Relaxed structures from a DFT study of these cases:
- an O vacancy with added NH near the interface of amorphous Al2O3 on amorphous InGaZnO4
- an O vacancy near the interface of amorphous Al2O3 on amorphous InGaZnO4

They can include metastable forms and reference structures, such as a clean host or a free molecule. Learned potentials proposed many of the starting structures, and made any amorphous part.

A periodic cell (Al52Ga20HIn20NO157Zn20, charge +1, net moment 1 μB), relaxed in r2SCAN:
271
Lattice="11 0 0 0 11 0 0 0 25.6374" pbc="T T T"
O 7.57 9.476 0.226
O 0.275 9.912 0.244
Ga 8.293 3.752 0.314
In 2.568 3.946 0.498
Zn 6.953 0.25 0.696
Zn 3.548 0.537 0.688
O 5.692 7.181 0.651
Ga 5.687 5.297 1.073
O 8.96 5.332 1.088
In 3.57 7.509 1.088
O 1.387 7.716 1.143
In 9.407 9.086 1.052
O 5.849 3.231 1.176
In 10.942 6.141 1.172
O 3.834 5.38 1.329
O 3.085 2.201 1.649
O 9.081 2.665 1.611
Zn 10.985 2.896 1.645
O 3.331 9.817 1.611
O 0.404 0.971 1.745
Zn 1.454 9.639 1.849
O 0.922 4.478 2.186
O 5.816 0.288 2.363
O 8.773 10.61 2.45
O 9.631 7.546 2.539
Ga 5.777 2.121 2.573
O 6.385 5.564 2.861
Zn 8.434 5.82 2.94
Ga 10.347 0.308 3.077
O 4.278 7.702 3.098
Ga 2.831 2.027 3.443
Zn 8.836 2.889 3.505
O 0.378 9.735 3.5
In 4.248 9.884 3.507
O 1.029 6.721 3.731
O 7.14 2.106 3.827
O 4.581 2.694 3.893
Zn 4.964 4.705 3.953
Ga 1.32 4.878 3.979
Ga 10.712 7.989 3.982
In 7.351 10.925 4.119
O 2.896 0.375 4.197
O 9.345 4.564 4.25
Zn 2.852 7.128 4.281
In 6.016 7.33 4.285
O 1.617 3.013 4.358
O 10.084 1.473 4.477
O 6 9.397 4.484
O 3.189 5.197 4.571
O 7.913 6.915 4.994
Zn 1.571 10.197 5.041
O 2.929 8.842 5.139
Ga 5.73 2.442 5.489
O 6.156 4.26 5.519
O 8.739 10.053 5.457
Zn 0.121 2.943 5.65
O 10.639 8.143 5.787
O 0.838 4.903 5.917
In 8.258 5.009 5.942
O 6.611 0.918 5.953
O 5.044 6.841 6.122
In 2.792 4.061 6.385
In 9.735 0.54 6.452
O 4.159 2.354 6.587
In 8.636 8.244 6.583
Zn 0.268 6.537 6.728
O 0.783 10.756 6.732
In 3.861 8.3 6.938
O 9.744 2.609 7.035
Zn 2.764 0.936 7.055
O 1.51 2.507 7.155
Zn 5.637 5.391 7.34
O 4.139 10.409 7.299
O 9.377 6.319 7.375
O 1.722 7.684 7.614
In 6.336 10.837 7.669
O 7.422 4.42 7.771
O 7.032 8.835 7.819
Ga 0.785 9.291 7.878
O 3.989 4.525 8.049
O 8.432 0.419 8.142
In 8.085 2.555 8.487
Ga 4.401 2.717 8.547
O 6.073 1.889 8.642
O 10.1 9.062 8.649
In 0.262 3.048 8.755
Zn 8.504 5.532 8.992
O 3.302 1.185 9.104
O 4.169 8.343 9.052
O 5.929 6.12 9.225
Ga 3.847 10.242 9.204
O 1.924 9.791 9.327
O 9.453 3.837 9.594
Zn 2.231 7.614 9.573
O 10.886 1.219 9.731
In 6.286 8.149 9.655
O 5.655 10.419 9.83
O 1.692 3.9 9.989
In 9.338 10.899 9.975
Zn 1.619 0.538 10.1
Ga 9.975 7.891 10.144
O 8.315 7.041 10.234
Ga 4.677 5.282 10.269
O 4.537 3.414 10.376
O 0.485 6.929 10.391
Zn 6.11 1.299 10.542
O 8.064 1.507 10.604
O 3.192 6.399 10.737
Ga 2.872 3.005 11.173
O 9.741 9.356 11.319
In 9.33 2.857 11.565
In 1.229 5.335 11.594
O 2.199 1.385 11.704
O 3.35 9.343 11.819
Zn 7.51 6.192 11.92
Ga 4.212 7.518 11.922
O 5.883 8.482 11.897
O 5.448 5.929 11.951
O 5.204 1.236 12.219
O 0.037 3.643 12.248
Zn 4.986 10.322 12.313
O 8.124 4.409 12.356
O 2.842 4.223 12.532
O 10.085 1.113 12.83
Ga 0.95 1.269 13.027
Ga 9.779 8.853 13.099
O 8.271 7.687 13.185
Ga 2.269 9.099 13.319
Zn 4.307 5.023 13.4
O 0.546 8.233 13.423
O 3.307 7.309 13.491
O 0.573 5.59 13.636
Ga 5.688 2.148 13.668
Ga 6.659 8.398 13.713
O 5.849 3.927 13.95
O 1.497 10.738 13.917
Al 0.077 3.963 14.041
Al 7.77 4.11 14.04
O 6.158 10.14 14
O 7.598 2.179 14.153
O 1.003 2.486 14.359
O 9.516 9.824 14.613
Al 0.635 6.945 14.662
O 9.447 3.77 14.814
In 9.518 0.933 14.851
O 7.482 5.587 15.017
H 7.45 2.119 15.121
O 3.116 9.218 15.079
O 5.744 7.589 15.206
Al 3.659 7.499 15.32
O 5.232 1.457 15.357
O 4.129 5.688 15.364
Al 6.088 10.899 15.584
O 1.983 6.77 15.732
O 10.207 7.178 15.657
Al 1.966 10.428 15.657
Al 5.837 5.67 15.807
O 3.072 3.402 15.852
N 7.832 0.353 16.134
Al 1.434 2.509 16.107
O 0.667 4.256 16.096
Al 2.455 5.052 16.097
Al 8.615 6.479 16.102
Al 9.87 8.91 16.109
O 2.279 0.985 16.326
O 8.197 8.254 16.385
O 0.487 9.658 16.386
O 10.596 1.859 16.508
Al 4.566 2.751 16.466
Al 9.872 3.568 16.647
O 5.765 4.068 16.746
O 5.519 9.742 16.773
Al 6.509 8.214 16.919
O 8.048 2.722 17.19
O 8.914 5.079 17.178
O 6.685 6.376 17.332
O 3.976 7.652 17.297
Al 7.29 4.255 17.621
O 2.746 10.14 17.706
Al 7.896 1.093 17.844
O 2.531 5.205 17.867
Al 4.211 9.293 17.873
O 4.303 1.918 17.971
O 1.558 2.575 18.084
Al 1.008 9.566 18.102
Al 2.637 1.028 18.178
Al 2.756 6.865 18.353
O 10.301 3.482 18.497
O 1.381 7.922 18.564
O 10.194 9.073 18.552
O 6.473 0.489 18.686
Al 10.895 1.775 18.655
Al 1.168 4.294 18.656
O 6.723 8.48 18.704
O 0.886 0.196 18.837
O 9.336 0.787 18.792
O 0.11 5.719 18.877
Al 7.199 6.768 19.131
Al 9.455 5.014 19.22
O 7.468 4.693 19.32
O 8.938 6.806 19.297
Al 10.699 7.408 19.271
Al 5.111 1.476 19.517
O 4.553 9.32 19.654
Al 9.486 10.264 19.678
Al 6.378 9.932 19.825
O 3.337 0.852 19.919
O 3.466 6.725 19.968
O 5.954 6.359 20.334
O 1.872 4.24 20.361
O 0.45 1.907 20.457
O 5.993 2.773 20.471
O 7.998 10.136 20.525
Al 0.979 0.191 20.734
Al 6.154 4.597 20.792
Al 4.854 7.734 20.764
O 2.05 9.734 20.849
O 5.568 0.32 20.917
O 9.768 4.696 20.95
O 0.101 7.453 21
Al 3.748 10.423 20.986
Al 2.951 5.462 21.079
O 10.452 10.354 21.099
Al 1.297 2.99 21.492
O 6.215 8.743 21.469
O 4.381 4.553 21.638
Al 6.603 1.636 21.842
Al 0.058 5.768 21.827
Al 1.653 8.161 21.782
O 3.62 8.265 22.012
O 1.83 6.281 22.171
Al 7.593 9.596 22.161
O 8.266 2.327 22.262
O 7.187 4.844 22.302
Al 8.868 4.182 22.4
O 1.004 0.462 22.545
O 2.692 2.45 22.51
O 0.44 3.976 22.648
O 3.861 10.921 22.786
Al 4.145 3.357 22.927
Al 10.61 10.234 22.889
O 6.992 0.086 23.028
O 9.066 9.068 23.01
O 5.608 2.38 23.141
O 9.785 5.929 23.1
Al 2.469 0.852 23.325
O 0.766 8.847 23.283
O 5.023 6.439 23.575
Al 4.144 7.911 23.642
Al 6.575 5.755 23.706
Al 9.279 7.451 23.777
Al 5.349 10.828 23.763
Al 8.707 1.717 23.886
O 10.002 0.528 24.199
O 9.312 3.537 24.212
O 7.576 7.159 24.197
Al 0.096 3.941 24.342
O 5.362 9.119 24.257
O 4.059 3.475 24.693
O 2.83 8.044 24.776
O 2.145 0.535 24.983
Al 5.713 2.642 25.03
Al 1.045 8.389 25.023
O 6.688 4.604 25.093
O 7.503 1.95 25.191
O 0.994 5.157 25.221
O 10.267 7.658 25.24
Al 6.558 8.218 25.208
O 5.199 0.808 25.25
O 0.587 2.582 25.353
Al 0.44 0.747 25.514

A periodic cell (Al52Ga20HIn20NO157Zn20, charge +1, net moment 1 μB), relaxed in r2SCAN:
271
Lattice="11 0 0 0 11 0 0 0 25.6374" pbc="T T T"
O 7.581 9.481 0.23
O 0.287 9.918 0.25
Ga 8.301 3.758 0.324
In 2.577 3.95 0.503
O 5.702 7.179 0.648
Zn 6.966 0.257 0.701
Zn 3.563 0.539 0.696
Ga 5.696 5.298 1.083
O 8.969 5.336 1.099
In 3.581 7.512 1.088
O 1.398 7.72 1.145
In 9.418 9.091 1.06
O 5.861 3.235 1.182
In 10.953 6.146 1.184
O 3.842 5.384 1.33
O 3.094 2.205 1.649
O 9.09 2.667 1.614
O 3.345 9.812 1.606
Zn 10.992 2.897 1.652
O 0.415 0.975 1.753
Zn 1.469 9.642 1.855
O 0.933 4.476 2.188
O 5.823 0.289 2.36
O 9.636 7.549 2.545
O 8.786 10.614 2.454
Ga 5.79 2.122 2.578
O 6.392 5.562 2.872
Zn 8.443 5.82 2.956
Ga 10.359 0.31 3.087
O 4.294 7.698 3.096
Ga 2.837 2.028 3.443
Zn 8.846 2.887 3.511
O 0.386 9.733 3.5
In 4.267 9.881 3.501
O 1.033 6.718 3.72
O 7.153 2.101 3.826
O 4.587 2.693 3.893
Zn 4.971 4.705 3.968
Ga 1.325 4.874 3.981
Ga 10.721 7.988 3.986
In 7.366 10.924 4.123
O 2.906 0.367 4.174
O 9.349 4.56 4.262
Zn 2.858 7.122 4.264
In 6.028 7.326 4.297
O 1.622 3.007 4.365
O 10.092 1.471 4.488
O 6.018 9.391 4.477
O 3.191 5.194 4.575
O 7.923 6.904 5.008
Zn 1.589 10.199 5.031
O 2.937 8.835 5.127
Ga 5.71 2.432 5.497
O 6.156 4.244 5.532
O 8.749 10.058 5.474
Zn 0.112 2.949 5.657
O 10.647 8.136 5.79
O 6.582 0.902 5.935
O 0.834 4.902 5.907
In 8.263 4.995 5.96
O 5.048 6.826 6.126
In 2.779 4.055 6.389
In 9.747 0.544 6.475
O 4.132 2.34 6.584
In 8.65 8.242 6.597
Zn 0.265 6.526 6.735
O 0.804 10.755 6.722
In 3.851 8.28 6.929
O 9.715 2.622 7.031
Zn 2.727 0.931 7.07
O 1.486 2.52 7.17
O 4.129 10.392 7.294
Zn 5.633 5.38 7.352
O 9.384 6.303 7.392
O 1.723 7.669 7.604
In 6.324 10.816 7.644
O 7.414 4.422 7.789
O 7.015 8.82 7.799
Ga 0.781 9.279 7.859
O 8.409 0.411 8.138
O 3.981 4.513 8.053
In 8.067 2.548 8.496
Ga 4.384 2.704 8.543
O 6.052 1.869 8.618
O 10.088 9.043 8.606
In 0.23 3.041 8.78
Zn 8.513 5.509 9.019
O 4.161 8.318 9.042
O 3.297 1.163 9.102
O 5.91 6.102 9.246
Ga 3.832 10.216 9.191
O 1.916 9.762 9.318
O 10.905 1.14 9.589
O 9.423 3.804 9.635
Zn 2.216 7.604 9.571
In 6.273 8.133 9.633
O 5.64 10.383 9.829
O 1.683 3.88 9.995
In 9.326 10.912 9.976
Zn 1.613 0.513 10.095
Ga 9.962 7.889 10.11
O 8.29 7.064 10.21
Ga 4.653 5.267 10.279
O 4.53 3.397 10.379
O 0.461 6.912 10.37
Zn 6.085 1.25 10.5
O 8.031 1.499 10.591
O 3.165 6.384 10.739
Ga 2.866 2.987 11.178
O 9.74 9.355 11.283
In 1.2 5.313 11.575
O 2.188 1.368 11.691
In 9.213 2.844 11.67
O 3.332 9.326 11.796
Zn 7.494 6.262 11.923
Ga 4.187 7.485 11.936
O 5.861 8.464 11.92
O 5.41 5.911 11.977
O 5.155 1.209 12.189
O 10.975 3.65 12.239
Zn 4.962 10.298 12.264
O 8.142 4.537 12.366
O 2.827 4.209 12.531
O 10.126 1.063 12.751
Ga 0.952 1.246 13.027
Ga 9.776 8.91 13.073
O 8.265 7.744 13.187
Ga 2.275 9.105 13.32
Zn 4.325 4.929 13.409
O 0.533 8.26 13.412
Ga 5.974 2.134 13.456
O 3.268 7.342 13.501
O 0.598 5.589 13.633
O 7.779 2.205 13.728
Ga 6.645 8.419 13.711
O 1.533 10.74 13.925
O 5.874 3.861 13.983
Al 0.077 3.966 14.017
Al 7.793 4.086 14.027
O 6.139 10.176 14.004
O 0.993 2.487 14.344
Al 0.633 6.963 14.635
O 9.504 9.908 14.569
In 9.376 1.076 14.752
O 9.459 3.763 14.823
O 7.481 5.577 15.024
O 3.129 9.231 15.101
O 5.751 7.609 15.216
O 4.131 5.696 15.34
Al 3.644 7.507 15.319
O 5.576 1.609 15.5
O 10.194 7.209 15.612
Al 6.19 10.83 15.612
O 1.968 6.786 15.731
Al 1.964 10.431 15.668
H 6.43 2.033 15.766
O 3.054 3.418 15.823
Al 5.841 5.721 15.805
Al 9.864 8.957 16.023
Al 1.407 2.5 16.095
O 0.668 4.266 16.096
Al 2.422 5.069 16.079
Al 8.619 6.497 16.088
N 7.881 0.355 16.151
O 2.311 1 16.314
O 8.203 8.291 16.368
O 0.477 9.663 16.39
O 10.584 1.877 16.5
Al 4.518 2.886 16.548
Al 9.893 3.59 16.644
O 5.742 4.142 16.788
O 5.523 9.744 16.791
Al 6.529 8.222 16.944
O 7.981 2.732 17.193
O 8.929 5.095 17.169
O 6.717 6.402 17.337
O 3.983 7.647 17.299
Al 7.3 4.298 17.624
O 2.74 10.146 17.702
Al 7.917 1.107 17.862
O 2.544 5.202 17.853
Al 4.198 9.29 17.876
O 4.3 1.952 17.979
O 1.562 2.583 18.075
Al 0.993 9.569 18.11
Al 2.632 1.031 18.182
Al 2.762 6.862 18.356
O 10.298 3.492 18.497
O 1.395 7.926 18.564
O 10.22 9.088 18.615
O 6.476 0.498 18.678
Al 10.899 1.786 18.651
Al 1.181 4.299 18.661
O 6.749 8.493 18.719
O 0.897 0.211 18.835
O 9.345 0.805 18.815
O 0.129 5.726 18.885
Al 9.472 5.023 19.233
Al 7.223 6.781 19.152
O 7.485 4.716 19.326
O 8.96 6.813 19.308
Al 10.717 7.419 19.286
Al 5.122 1.485 19.523
O 4.56 9.322 19.652
Al 9.493 10.281 19.704
Al 6.384 9.942 19.834
O 3.353 0.854 19.91
O 3.478 6.725 19.968
O 5.965 6.369 20.338
O 1.891 4.244 20.361
O 0.466 1.922 20.455
O 6.01 2.78 20.471
O 8 10.158 20.538
Al 0.983 0.205 20.742
Al 6.165 4.605 20.8
Al 4.862 7.74 20.768
O 5.576 0.328 20.916
O 2.054 9.747 20.852
O 9.785 4.7 20.96
O 0.117 7.457 21.014
Al 3.754 10.428 20.989
Al 2.965 5.468 21.087
O 10.455 10.381 21.122
Al 1.311 2.998 21.499
O 6.223 8.752 21.47
O 4.396 4.558 21.638
Al 6.616 1.641 21.849
Al 0.073 5.774 21.842
Al 1.662 8.172 21.792
O 3.628 8.279 22.011
O 1.848 6.287 22.18
Al 7.6 9.604 22.172
O 8.279 2.334 22.269
O 7.199 4.853 22.306
Al 8.88 4.191 22.409
O 2.709 2.458 22.511
O 1.018 0.48 22.552
O 0.46 3.986 22.656
O 3.872 10.928 22.787
Al 4.159 3.367 22.932
Al 10.621 10.249 22.906
O 6.995 0.093 23.032
O 9.075 9.076 23.017
O 5.622 2.392 23.143
O 9.794 5.936 23.107
Al 2.484 0.863 23.332
O 0.777 8.86 23.291
O 5.033 6.445 23.562
Al 4.154 7.915 23.643
Al 6.584 5.761 23.712
Al 9.288 7.458 23.785
Al 5.356 10.832 23.77
Al 8.723 1.729 23.895
O 10.014 0.537 24.209
O 9.326 3.545 24.217
O 7.585 7.166 24.201
O 5.371 9.122 24.26
Al 0.109 3.947 24.351
O 4.071 3.483 24.696
O 2.838 8.044 24.775
O 2.159 0.54 24.989
Al 5.725 2.649 25.035
Al 1.055 8.394 25.029
O 6.697 4.608 25.096
O 7.514 1.956 25.195
O 1.003 5.164 25.228
O 10.277 7.664 25.246
Al 6.569 8.224 25.214
O 5.208 0.816 25.252
O 0.6 2.587 25.358
Al 0.456 0.752 25.524

A periodic cell (Al52Ga20HIn20NO157Zn20, charge +2), relaxed in r2SCAN:
271
Lattice="11 0 0 0 11 0 0 0 25.6374" pbc="T T T"
O 7.578 9.479 0.233
O 0.285 9.915 0.25
Ga 8.297 3.752 0.291
In 2.582 3.95 0.5
Zn 6.946 0.245 0.701
Zn 3.556 0.538 0.689
O 5.712 7.179 0.672
Ga 5.694 5.292 1.089
O 8.975 5.319 1.102
In 3.583 7.51 1.09
O 1.398 7.719 1.149
In 9.416 9.092 1.058
O 5.853 3.232 1.183
In 10.961 6.145 1.179
O 3.842 5.381 1.341
O 9.099 2.711 1.624
Zn 0.012 2.89 1.645
O 3.349 9.81 1.607
O 0.404 0.97 1.747
O 3.087 2.203 1.652
Zn 1.471 9.641 1.852
O 0.932 4.476 2.193
O 5.829 0.297 2.374
O 9.633 7.543 2.543
O 8.784 10.623 2.454
Ga 5.794 2.131 2.587
O 6.39 5.547 2.888
Zn 8.441 5.82 2.955
Ga 10.362 0.302 3.092
O 4.294 7.689 3.105
Ga 2.835 2.028 3.446
Zn 8.853 2.876 3.524
O 0.389 9.727 3.502
In 4.272 9.879 3.501
O 1.031 6.716 3.729
O 7.15 2.119 3.847
O 4.586 2.702 3.903
Zn 4.957 4.708 3.972
Ga 1.323 4.872 3.988
Ga 10.716 7.986 3.985
In 7.362 10.924 4.124
O 2.913 0.368 4.174
O 9.351 4.56 4.251
Zn 2.853 7.125 4.266
In 6.03 7.321 4.303
O 1.625 3.007 4.377
O 10.099 1.476 4.486
O 6.022 9.382 4.475
O 3.187 5.198 4.594
O 7.923 6.894 5.021
Zn 1.598 10.199 5.028
O 2.944 8.834 5.13
Ga 5.689 2.422 5.509
O 8.757 10.062 5.462
O 6.139 4.247 5.572
Zn 0.12 2.944 5.67
O 10.636 8.128 5.792
O 6.543 0.882 5.93
O 0.828 4.903 5.916
In 8.301 4.992 5.965
O 5.048 6.819 6.14
In 2.771 4.064 6.41
In 9.748 0.55 6.471
O 4.116 2.348 6.606
In 8.645 8.25 6.599
Zn 0.27 6.531 6.74
O 0.808 10.759 6.718
In 3.849 8.28 6.939
O 9.696 2.639 7.024
Zn 2.704 0.925 7.095
O 1.477 2.532 7.195
Zn 5.653 5.366 7.335
O 4.107 10.384 7.314
O 9.389 6.292 7.403
O 1.722 7.674 7.599
In 6.309 10.811 7.653
O 7.419 4.43 7.789
O 7.006 8.809 7.792
Ga 0.777 9.283 7.855
O 8.398 0.406 8.113
O 3.991 4.522 8.081
In 8.059 2.532 8.509
O 6.048 1.87 8.637
Ga 4.375 2.683 8.56
O 10.075 9.034 8.584
In 0.205 3.035 8.799
Zn 8.523 5.498 9.028
O 3.283 1.15 9.119
O 4.153 8.305 9.062
O 5.894 6.101 9.213
Ga 3.828 10.208 9.22
O 1.901 9.745 9.329
O 10.901 1.107 9.537
Zn 2.197 7.612 9.571
In 6.278 8.144 9.641
O 9.396 3.793 9.655
O 5.653 10.377 9.802
In 9.319 10.89 9.946
O 1.655 3.861 10.031
Zn 1.595 0.496 10.106
Ga 9.951 7.884 10.094
Ga 4.594 5.255 10.2
O 8.278 7.056 10.201
O 0.442 6.89 10.331
O 4.499 3.391 10.377
Zn 6.083 1.24 10.537
O 8.034 1.469 10.567
O 3.138 6.378 10.728
Ga 2.863 2.961 11.196
O 9.749 9.348 11.264
In 1.169 5.313 11.565
O 2.143 1.366 11.696
In 9.14 2.788 11.735
O 3.36 9.339 11.784
O 5.4 5.877 11.915
Zn 7.491 6.282 11.935
Ga 4.197 7.492 11.905
O 5.878 8.436 11.905
O 5.167 1.23 12.202
O 10.892 3.676 12.268
Zn 4.958 10.324 12.348
O 8.156 4.569 12.378
O 2.83 4.221 12.53
O 10.112 1.059 12.778
Ga 0.936 1.207 13.06
Ga 9.796 8.904 13.056
O 8.277 7.747 13.174
Ga 2.296 9.098 13.306
Zn 4.351 4.934 13.382
O 0.559 8.246 13.37
O 3.295 7.328 13.474
Ga 5.905 2.074 13.619
O 0.597 5.585 13.595
O 7.763 2.212 13.656
Ga 6.665 8.434 13.721
O 1.545 10.716 13.924
O 5.882 3.888 13.955
Al 7.768 4.074 14.035
O 6.159 10.172 14.004
Al 0.068 3.984 14.08
O 1.029 2.509 14.305
Al 0.671 6.955 14.6
O 9.54 9.892 14.554
In 9.274 1.068 14.766
O 9.43 3.758 14.832
O 7.493 5.581 15.021
O 3.155 9.221 15.073
O 5.767 7.605 15.207
O 5.285 1.496 15.306
O 4.149 5.694 15.319
Al 3.673 7.501 15.306
O 10.225 7.182 15.565
Al 6.075 10.944 15.599
O 1.994 6.776 15.701
Al 1.995 10.418 15.667
O 3.078 3.412 15.826
Al 5.85 5.695 15.803
O 0.671 4.276 16.024
Al 9.925 8.914 15.983
Al 1.424 2.518 16.074
Al 2.459 5.056 16.069
Al 8.65 6.487 16.056
N 7.82 0.293 16.172
O 2.272 0.997 16.301
H 8.114 10.328 16.287
Al 4.599 2.775 16.406
O 8.242 8.268 16.363
O 0.511 9.627 16.374
O 10.583 1.887 16.466
Al 9.833 3.566 16.663
O 5.769 4.107 16.748
O 5.528 9.75 16.774
Al 6.54 8.229 16.916
O 8.089 2.809 17.238
O 8.955 5.142 17.191
O 6.699 6.401 17.341
O 3.978 7.652 17.285
Al 7.298 4.325 17.616
O 2.749 10.152 17.678
Al 7.902 1.165 17.805
O 2.512 5.218 17.842
O 4.324 1.931 17.915
Al 4.21 9.297 17.855
Al 2.655 1.055 18.14
O 1.567 2.59 18.057
Al 1.002 9.58 18.098
Al 2.757 6.873 18.338
O 10.343 3.521 18.494
Al 10.91 1.791 18.636
O 1.393 7.938 18.57
O 10.223 9.102 18.603
O 6.495 0.535 18.677
Al 1.182 4.296 18.663
O 6.761 8.511 18.699
O 0.901 0.214 18.828
O 9.342 0.825 18.771
O 0.14 5.742 18.946
Al 7.219 6.796 19.142
Al 9.463 5.037 19.227
O 7.483 4.746 19.326
O 8.963 6.835 19.333
Al 10.711 7.448 19.279
Al 5.127 1.52 19.477
O 4.565 9.344 19.64
Al 9.492 10.312 19.674
Al 6.395 9.97 19.805
O 3.356 0.896 19.882
O 3.48 6.735 19.948
O 5.966 6.395 20.343
O 0.465 1.925 20.447
O 1.904 4.238 20.356
O 5.996 2.81 20.46
O 8.005 10.177 20.527
Al 0.99 0.208 20.725
Al 6.165 4.63 20.79
Al 4.858 7.766 20.752
O 5.573 0.356 20.897
O 2.087 9.768 20.857
O 9.769 4.7 20.959
O 0.127 7.471 21.017
Al 3.779 10.491 20.954
Al 2.972 5.474 21.061
O 10.464 10.371 21.098
Al 1.32 2.992 21.492
O 6.213 8.78 21.468
O 4.395 4.583 21.651
Al 6.601 1.66 21.827
Al 0.06 5.756 21.839
Al 1.693 8.199 21.796
O 3.623 8.23 22.022
O 1.826 6.292 22.141
Al 7.603 9.616 22.154
O 8.268 2.336 22.256
O 7.193 4.858 22.306
Al 8.861 4.173 22.401
O 1.014 0.485 22.541
O 2.714 2.456 22.51
O 0.465 3.989 22.646
O 3.88 10.928 22.773
Al 4.159 3.375 22.93
Al 10.62 10.251 22.887
O 7.004 0.106 23.029
O 9.075 9.076 23.002
O 5.622 2.398 23.142
O 9.794 5.943 23.102
Al 2.486 0.856 23.322
O 0.782 8.866 23.285
O 5.033 6.435 23.626
Al 6.59 5.759 23.718
Al 4.158 7.91 23.653
Al 9.286 7.464 23.779
Al 5.362 10.829 23.761
Al 8.698 1.7 23.875
O 10.007 0.528 24.196
O 9.321 3.538 24.203
O 7.588 7.163 24.209
Al 0.107 3.936 24.34
O 5.371 9.121 24.265
O 4.071 3.482 24.698
O 2.835 8.04 24.778
O 2.156 0.533 24.98
Al 5.718 2.643 25.034
Al 1.054 8.397 25.027
O 6.703 4.606 25.103
O 5.209 0.811 25.25
O 7.517 1.956 25.201
O 1.001 5.153 25.224
O 10.277 7.662 25.244
Al 6.566 8.218 25.217
O 0.592 2.578 25.352
Al 0.45 0.745 25.51
